Relaxed crystal structures

ZnGa2TeSe3 (P1), relaxed in r2SCAN+rVV10:
{"group": "P1", "cell": {"a": 5.668, "b": 5.636, "c": 6.846, "alpha": 64.78, "beta": 65.9, "gamma": 88.96}, "sites": [["Zn", "1a", 0, 0, 0], ["Ga", "1a", 0.5139, 0.5155, 0.0028], ["Ga", "1a", 0.7399, 0.2614, 0.515], ["Te", "1a", 0.14, 0.0964, 0.284], ["Se", "1a", 0.6103, 0.6389, 0.2648], ["Se", "1a", 0.3813, 0.8794, 0.7419], ["Se", "1a", 0.8875, 0.4008, 0.7433]]}

ZnAl2Te2Se2 (C2), relaxed in r2SCAN+rVV10:
{"group": "I2", "cell": {"a": 5.802, "b": 11.251, "c": 5.83, "beta": 88.18}, "sites": [["Zn", "2a", 0, 0, 0], ["Al", "2a", 0, 0.4973, 0], ["Al", "2b", 0.5, 0.2658, 0], ["Te", "4c", 0.2339, 0.1386, 0.2711], ["Se", "4c", 0.7461, 0.8739, 0.2554]]}

CsZn4Al5Te12 (P1), relaxed in r2SCAN+rVV10:
{"group": "P1", "cell": {"a": 9.429, "b": 9.468, "c": 9.438, "alpha": 107.46, "beta": 107.35, "gamma": 107.66}, "sites": [["Cs", "1a", -0.0003, -0.0038, 0.0006], ["Zn", "1a", 0.0637, 0.511, 0.6715], ["Zn", "1a", 0.6737, 0.0651, 0.5141], ["Zn", "1a", 0.5192, 0.6731, 0.0627], ["Zn", "1a", 0.3751, 0.2928, 0.5962], ["Al", "1a", 0.9729, 0.816, 0.4376], ["Al", "1a", 0.2916, 0.5917, 0.377], ["Al", "1a", 0.5927, 0.367, 0.2934], ["Al", "1a", 0.8136, 0.4336, 0.9699], ["Al", "1a", 0.4267, 0.9678, 0.8145], ["Te", "1a", 0.2987, 0.7733, 0.9321], ["Te", "1a", 0.6238, 0.5541, 0.8463], ["Te", "1a", 0.9322, 0.2985, 0.7801], ["Te", "1a", 0.2184, 0.078, 0.6965], ["Te", "1a", 0.5524, 0.8462, 0.6227], ["Te", "1a", 0.843, 0.6174, 0.5525], ["Te", "1a", 0.1386, 0.361, 0.4431], ["Te", "1a", 0.4433, 0.137, 0.3636], ["Te", "1a", 0.7806, 0.9312, 0.3023], ["Te", "1a", 0.0809, 0.693, 0.223], ["Te", "1a", 0.366, 0.4453, 0.1431], ["Te", "1a", 0.6924, 0.2183, 0.0777]]}

CsZn4Ga5Te3Se9 (P1), relaxed in r2SCAN+rVV10:
{"group": "P1", "cell": {"a": 8.905, "b": 8.898, "c": 8.907, "alpha": 107.13, "beta": 107.56, "gamma": 107.85}, "sites": [["Cs", "1a", -0.002, -0.0098, -0.0129], ["Zn", "1a", 0.0644, 0.5104, 0.6688], ["Zn", "1a", 0.6667, 0.0603, 0.5112], ["Zn", "1a", 0.5286, 0.6834, 0.0534], ["Zn", "1a", 0.3718, 0.2909, 0.5951], ["Ga", "1a", 0.9655, 0.8206, 0.44], ["Ga", "1a", 0.2955, 0.592, 0.3846], ["Ga", "1a", 0.6036, 0.3704, 0.3067], ["Ga", "1a", 0.8111, 0.4349, 0.9533], ["Ga", "1a", 0.4177, 0.9608, 0.8034], ["Se", "1a", 0.301, 0.7705, 0.9219], ["Se", "1a", 0.6213, 0.5511, 0.8365], ["Se", "1a", 0.924, 0.2989, 0.7684], ["Se", "1a", 0.2164, 0.0736, 0.6911], ["Se", "1a", 0.5471, 0.846, 0.6219], ["Se", "1a", 0.849, 0.6213, 0.5544], ["Se", "1a", 0.1431, 0.3656, 0.448], ["Se", "1a", 0.4488, 0.1448, 0.3704], ["Se", "1a", 0.7781, 0.9332, 0.3076], ["Te", "1a", 0.0883, 0.7087, 0.2203], ["Te", "1a", 0.3633, 0.439, 0.1327], ["Te", "1a", 0.704, 0.212, 0.0785]]}

CsZn4Ga3Al2Te3Se9 (P1), relaxed in r2SCAN+rVV10:
{"group": "P1", "cell": {"a": 8.913, "b": 8.897, "c": 8.91, "alpha": 107.08, "beta": 107.58, "gamma": 107.83}, "sites": [["Cs", "1a", -0.0024, -0.0093, -0.0122], ["Zn", "1a", 0.0637, 0.5107, 0.6688], ["Zn", "1a", 0.6684, 0.0616, 0.5111], ["Zn", "1a", 0.5287, 0.6833, 0.0538], ["Zn", "1a", 0.3727, 0.2911, 0.596], ["Ga", "1a", 0.9652, 0.8202, 0.44], ["Ga", "1a", 0.6029, 0.3704, 0.3067], ["Ga", "1a", 0.811, 0.4346, 0.9531], ["Al", "1a", 0.2956, 0.5929, 0.387], ["Al", "1a", 0.4161, 0.9593, 0.8027], ["Se", "1a", 0.3017, 0.7711, 0.9211], ["Se", "1a", 0.6214, 0.5511, 0.837], ["Se", "1a", 0.9244, 0.2992, 0.7687], ["Se", "1a", 0.2172, 0.0721, 0.6911], ["Se", "1a", 0.5438, 0.8466, 0.6213], ["Se", "1a", 0.8482, 0.621, 0.5543], ["Se", "1a", 0.1455, 0.3678, 0.4497], ["Se", "1a", 0.4491, 0.1449, 0.371], ["Se", "1a", 0.7781, 0.933, 0.3075], ["Te", "1a", 0.0877, 0.7078, 0.2202], ["Te", "1a", 0.3631, 0.4405, 0.1343], ["Te", "1a", 0.702, 0.2117, 0.0777]]}

CsCdZn3Ga3Al2Te3Se9 (P1), relaxed in r2SCAN+rVV10:
{"group": "P1", "cell": {"a": 8.945, "b": 8.936, "c": 9.029, "alpha": 107.33, "beta": 107.18, "gamma": 107.99}, "sites": [["Cs", "1a", -0.0114, -0.0159, -0.0151], ["Zn", "1a", 0.0575, 0.5103, 0.6659], ["Zn", "1a", 0.6729, 0.0657, 0.5186], ["Zn", "1a", 0.3731, 0.2882, 0.5907], ["Cd", "1a", 0.5227, 0.6852, 0.0515], ["Ga", "1a", 0.9679, 0.8224, 0.442], ["Ga", "1a", 0.6007, 0.3663, 0.3049], ["Ga", "1a", 0.8131, 0.4334, 0.9533], ["Al", "1a", 0.2932, 0.5926, 0.3896], ["Al", "1a", 0.4125, 0.9621, 0.7992], ["Se", "1a", 0.2833, 0.7791, 0.9121], ["Se", "1a", 0.6276, 0.5444, 0.8259], ["Se", "1a", 0.9288, 0.3012, 0.772], ["Se", "1a", 0.2184, 0.0756, 0.6888], ["Se", "1a", 0.5406, 0.8468, 0.621], ["Se", "1a", 0.8441, 0.6186, 0.5475], ["Se", "1a", 0.1475, 0.3703, 0.4556], ["Se", "1a", 0.4526, 0.1408, 0.3712], ["Se", "1a", 0.7919, 0.947, 0.3226], ["Te", "1a", 0.0873, 0.7061, 0.2218], ["Te", "1a", 0.3537, 0.4281, 0.1392], ["Te", "1a", 0.6982, 0.2101, 0.0741]]}

CsZn4Ga5Te3Se3S6 (P1), relaxed in r2SCAN+rVV10:
{"group": "P1", "cell": {"a": 8.671, "b": 8.732, "c": 8.708, "alpha": 107.04, "beta": 107.43, "gamma": 107.79}, "sites": [["Cs", "1a", 0, -0.013, -0.0099], ["Zn", "1a", 0.0704, 0.5086, 0.6733], ["Zn", "1a", 0.6684, 0.0645, 0.5059], ["Zn", "1a", 0.5307, 0.6864, 0.0502], ["Zn", "1a", 0.3783, 0.2988, 0.596], ["Ga", "1a", 0.9566, 0.8229, 0.4348], ["Ga", "1a", 0.2924, 0.5862, 0.3866], ["Ga", "1a", 0.6009, 0.3653, 0.3079], ["Ga", "1a", 0.8082, 0.4326, 0.944], ["Ga", "1a", 0.415, 0.9551, 0.8049], ["S", "1a", 0.3051, 0.7636, 0.9147], ["S", "1a", 0.6186, 0.5445, 0.8404], ["S", "1a", 0.9142, 0.3021, 0.7588], ["S", "1a", 0.1541, 0.3741, 0.4606], ["S", "1a", 0.4564, 0.1545, 0.3805], ["S", "1a", 0.7684, 0.9259, 0.3051], ["Se", "1a", 0.2137, 0.0755, 0.6908], ["Se", "1a", 0.5512, 0.845, 0.6216], ["Se", "1a", 0.8484, 0.6219, 0.5575], ["Te", "1a", 0.0884, 0.7091, 0.2169], ["Te", "1a", 0.3569, 0.4334, 0.126], ["Te", "1a", 0.709, 0.2091, 0.0801]]}
